Relaxed surfaces of La2PdRu (Amm2)

Miller indices refer to the conventional cell with roughly a = 4.3 Å, b = 4.0 Å, c = 11.1 Å. A slab's termination, or an adsorbate's site, needn't be the most stable one. Unless it was free, the lattice is the bulk crystal's, which may come from another functional.

A (001) slab (4 La, 2 Pd and 2 Ru atoms), relaxed in RPBE with the first 4 atoms held:
8
Lattice="4.2058 0 0 0 4.5707 0 0 0 24.2792" pbc="T T F"
Pd 0 0 6.722
La 2.103 2.285 7.468
La 0 0 9.672
Ru 2.103 2.285 9.9
Pd 2.103 0 11.898
La 0 2.285 12.754
Ru 0 2.285 15.134
La 2.103 0 15.29

A (001) slab with N added as an adsorbate (8 La, 1 N, 4 Pd and 4 Ru atoms), relaxed in RPBE with the first 8 atoms held:
17
Lattice="4.2058 4.5707 0 -4.2058 4.5707 0 0 0 24.2792" pbc="T T F"
Pd 0 0 6.722
Pd 0 4.571 6.722
La -2.103 2.285 7.468
La 2.103 2.285 7.468
La 0 0 9.672
La 0 4.571 9.672
Ru -2.103 2.285 9.9
Ru 2.103 2.285 9.9
Pd -2.103 4.581 11.904
Pd 2.103 4.56 11.904
La -0.008 2.285 12.746
La 0.008 6.856 12.746
Ru -0.07 2.285 15.185
Ru 0.072 6.856 15.186
La -2.103 4.569 15.393
La 2.103 4.572 15.393
N -2.101 2.285 15.784

A (001) slab with N added as an adsorbate (8 La, 1 N, 4 Pd and 4 Ru atoms), relaxed in RPBE with the first 8 atoms held:
17
Lattice="4.2058 4.5707 0 -4.2058 4.5707 0 0 0 24.2792" pbc="T T F"
La -2.103 4.571 6.467
La 2.103 4.571 6.467
Ru 0 2.285 6.622
Ru 0 6.856 6.622
La 0 2.285 8.998
La 0 6.856 8.998
Pd -2.103 4.571 9.9
Pd 2.103 4.571 9.9
Ru 1.557 2.156 11.715
Ru -1.371 2.534 11.813
La 0.09 4.68 12.243
La -0.092 8.993 12.168
La 1.649 1.978 14.368
N -3.668 4.451 14.495
La -2.219 2.78 14.801
Pd 2.744 4.621 15.049
Pd 0.027 4.748 15.35

A (001) slab (8 La, 4 Pd and 4 Ru atoms), relaxed in RPBE with the first 8 atoms held:
16
Lattice="4.2058 4.5707 0 -4.2058 4.5707 0 0 0 24.2792" pbc="T T F"
Pd 0 0 6.722
Pd 0 4.571 6.722
La -2.103 2.285 7.468
La 2.103 2.285 7.468
La 0 0 9.672
La 0 4.571 9.672
Ru -2.103 2.285 9.9
Ru 2.103 2.285 9.9
Pd 2.103 4.55 11.885
Pd -2.103 4.592 11.885
La -0.023 2.285 12.734
La 0.023 6.856 12.734
Ru -0.082 2.285 15.113
Ru 0.084 6.856 15.113
La -2.103 4.588 15.259
La 2.103 4.554 15.259
